Relaxed surfaces of Y2SiO5 (P21/c)

Miller indices refer to the conventional cell with roughly a = 9.0 Å, b = 6.9 Å, c = 6.6 Å, beta = 106.7°. A slab's termination, or an adsorbate's site, needn't be the most stable one. Unless it was free, the lattice is the bulk crystal's, which may come from another functional.

A (100) slab (40 O, 8 Si and 16 Y atoms), relaxed in r2SCAN:
64
Lattice="6.689 0 0 0 6.8723 0 0 0 30.8832" pbc="T T F"
O 1.975 4.871 7.728
O 5.319 5.437 7.728
O 0.779 0.531 7.761
O 4.123 2.905 7.761
Y 5.271 0.753 7.99
Y 1.927 2.684 7.99
Si 5.146 4.015 8.418
Si 1.802 6.294 8.418
O 3.112 0.442 8.542
O 6.457 2.994 8.542
O 5.317 0.802 10.139
O 1.972 2.634 10.139
O 4.889 4.281 10.065
O 1.545 6.027 10.065
Y 3.091 0.834 10.849
Y 6.435 2.602 10.849
Y 2.765 4.319 11.328
Y 6.11 5.989 11.328
O 0.916 0.945 12.099
O 4.26 2.491 12.099
O 0.579 4.252 12.08
O 3.924 6.057 12.08
O 2.81 3.929 13.63
O 6.155 6.38 13.63
Si 0.696 0.611 13.694
Si 4.04 2.825 13.694
O 5.196 3.768 14.341
O 1.852 6.54 14.341
Y 0.738 4.395 14.373
Y 4.083 5.913 14.373
O 3.76 1.51 14.553
O 0.416 1.926 14.553
O 6.273 4.946 16.33
O 2.929 5.362 16.33
O 4.837 0.332 16.542
Y 2.606 0.959 16.51
Y 5.951 2.477 16.51
O 1.493 3.104 16.542
Si 2.649 4.047 17.189
Si 5.994 6.262 17.189
O 0.534 0.493 17.254
O 3.879 2.943 17.254
O 2.765 0.816 18.803
O 6.11 2.62 18.803
O 2.429 4.381 18.785
O 5.773 5.928 18.785
Y 0.579 0.883 19.555
Y 3.924 2.553 19.555
Y 0.254 4.27 20.034
Y 3.598 6.038 20.034
O 4.717 4.238 20.744
O 1.372 6.07 20.744
O 5.144 0.845 20.818
O 1.8 2.591 20.818
O 0.232 3.878 22.342
O 3.577 6.43 22.342
Si 4.887 0.579 22.465
Si 1.543 2.857 22.465
Y 4.762 4.189 22.893
Y 1.418 6.12 22.893
O 2.566 3.967 23.122
O 5.911 6.341 23.122
O 1.37 1.435 23.155
O 4.714 2.001 23.155

A (10-1) slab (40 O, 8 Si and 16 Y atoms), relaxed in r2SCAN:
64
Lattice="6.8723 0 0 0 9.6445 0 0 0 26.7765" pbc="T T F"
O 4.096 6.167 7.702
O 1.403 7.054 7.968
O 0.186 0.08 8.275
O 6.03 2.749 8.277
O 2.665 2.807 8.533
Y 6.191 7.481 8.458
Si 2.875 6.825 8.606
Y 4.35 4.195 8.78
Si 6.248 1.287 9.016
O 3.603 8.176 9.199
Y 2.439 0.726 9.25
Y 0.93 3.938 9.266
O 6.158 5.434 9.404
O 4.861 0.76 9.637
O 2.632 5.608 9.743
O 0.535 1.778 10.122
O 6.353 7.803 10.62
O 1.936 8.985 11.104
O 4.389 4.048 11.155
O 3.081 1.618 11.322
Y 4.342 8.974 11.417
O 0.835 4.202 11.473
Y 6.031 5.683 11.641
Si 0.592 8.384 11.716
Si 4.044 2.707 12.057
Y 2.594 5.414 12.147
Y 0.968 2.09 12.303
O 4.263 6.861 12.314
O 6.516 9.461 12.465
O 0.907 7.026 12.607
O 5.389 2.103 12.654
O 2.969 3.322 13.147
O 3.903 9.217 13.629
O 1.484 0.792 14.122
O 5.965 5.513 14.17
O 0.356 3.079 14.312
Y 5.904 0.805 14.473
O 2.609 5.678 14.462
Y 4.278 7.125 14.629
Si 2.828 0.188 14.72
Si 6.28 4.156 15.061
Y 0.841 6.857 15.136
O 6.038 8.337 15.303
Y 2.53 3.565 15.36
O 3.792 1.277 15.454
O 2.483 8.491 15.622
O 4.937 3.554 15.673
O 0.519 4.736 16.156
O 6.337 1.117 16.654
O 4.241 6.931 17.033
O 2.011 2.135 17.14
O 0.714 7.105 17.373
Y 4.434 2.169 17.526
Y 5.942 8.602 17.51
O 3.27 4.363 17.578
Si 0.625 1.608 17.76
Y 2.522 8.344 17.996
O 4.207 0.088 18.244
Si 3.997 5.714 18.171
Y 0.681 5.058 18.318
O 0.843 0.146 18.5
O 6.686 2.815 18.501
O 5.47 5.486 18.809
O 2.777 6.372 19.075

A (10-2) slab (80 O, 16 Si and 32 Y atoms), relaxed in r2SCAN:
128
Lattice="6.8723 0 0 0 17.4682 0 0 0 29.1597" pbc="T T F"
O 2.995 1.468 7.609
O 0.441 10.202 7.609
O 4.495 3.564 8.64
O 5.813 12.298 8.64
Si 4.108 1.947 8.663
Si 6.2 10.681 8.663
Y 1.134 1.473 8.77
Y 2.303 10.207 8.77
O 5.47 1.055 8.876
O 0.919 3.632 8.893
O 4.838 9.789 8.876
O 2.517 12.366 8.893
O 6.413 7 9.194
O 3.895 15.734 9.194
Y 6.105 4.811 9.544
Y 4.203 13.546 9.544
O 2.091 8.043 9.727
O 1.345 16.777 9.727
Y 2.7 4.353 9.911
Y 0.736 13.087 9.911
O 3.065 2.031 10.011
O 0.371 10.765 10.011
Si 0.728 7.335 10.282
Si 2.708 16.069 10.282
Y 4.567 8.055 10.375
Y 5.741 16.789 10.375
O 4.291 5.798 10.527
O 6.018 14.532 10.527
O 1.073 5.83 10.903
O 2.363 14.564 10.903
O 0.389 1.502 10.985
O 3.048 10.236 10.985
O 6.719 8.212 11.377
O 3.59 16.946 11.377
O 5.977 3.847 11.714
O 4.331 12.581 11.714
Y 2.511 1.6 12.107
Si 6.311 2.26 12.068
O 2.68 3.873 12.084
Y 0.925 10.334 12.107
Si 3.998 10.994 12.068
O 0.756 12.607 12.084
O 4.985 1.424 12.384
O 5.323 10.158 12.384
O 3.981 7.557 12.532
O 6.327 16.291 12.532
Y 4.313 5.242 12.731
Y 5.996 13.976 12.731
Y 0.891 4.797 13.105
Y 2.545 13.531 13.105
O 0.512 2.47 13.301
O 2.924 11.204 13.301
O 1.497 8.476 13.394
O 1.939 17.21 13.394
Si 2.852 7.716 13.739
Y 5.948 8.348 13.72
Si 0.584 16.45 13.739
Y 4.36 17.082 13.72
O 6.073 6.077 13.797
O 4.235 14.811 13.797
O 2.549 6.133 14.112
O 0.887 14.867 14.112
O 3.12 1.823 14.321
O 0.316 10.557 14.321
O 3.753 8.499 14.839
O 6.556 17.233 14.839
O 4.323 4.189 15.047
O 5.985 12.923 15.047
Y 0.924 1.974 15.439
Si 4.02 2.606 15.42
O 0.799 4.245 15.363
Y 2.512 10.708 15.439
Si 6.289 11.34 15.42
O 2.637 12.979 15.363
O 5.375 1.846 15.765
O 4.934 10.58 15.765
O 6.361 7.852 15.859
O 3.948 16.586 15.859
Y 5.981 5.525 16.054
Y 4.327 14.259 16.054
Y 2.56 5.08 16.428
Y 0.876 13.814 16.428
O 2.891 2.765 16.627
O 0.545 11.499 16.627
O 1.549 0.164 16.775
O 1.887 8.898 16.775
O 4.192 6.449 17.075
Si 0.562 8.062 17.092
Y 4.361 8.721 17.053
O 6.116 15.183 17.075
Si 2.874 16.796 17.092
Y 5.947 17.456 17.053
O 0.895 6.475 17.446
O 2.541 15.209 17.446
O 0.154 2.11 17.783
O 3.282 10.844 17.783
O 3.825 0.086 18.175
O 6.484 8.82 18.175
O 5.799 4.491 18.257
O 4.509 13.226 18.257
O 2.582 4.524 18.633
O 0.854 13.258 18.633
Y 2.305 2.267 18.785
Y 1.131 11.001 18.785
Si 6.144 2.987 18.878
Si 4.165 11.721 18.878
O 3.807 8.291 19.148
O 6.501 17.025 19.148
Y 4.172 5.969 19.248
Y 6.136 14.703 19.248
O 4.781 2.278 19.432
O 5.527 11.012 19.432
Y 0.767 5.51 19.615
Y 2.669 14.244 19.615
O 0.459 3.322 19.966
O 2.977 12.056 19.966
O 2.034 0.533 20.283
O 5.953 6.69 20.267
O 1.402 9.267 20.283
O 4.355 15.424 20.267
Y 4.57 0.115 20.39
Y 5.739 8.849 20.39
O 2.377 6.757 20.52
Si 2.764 8.375 20.497
O 1.059 15.492 20.52
Si 0.672 17.109 20.497
O 6.431 0.12 21.551
O 3.877 8.854 21.551
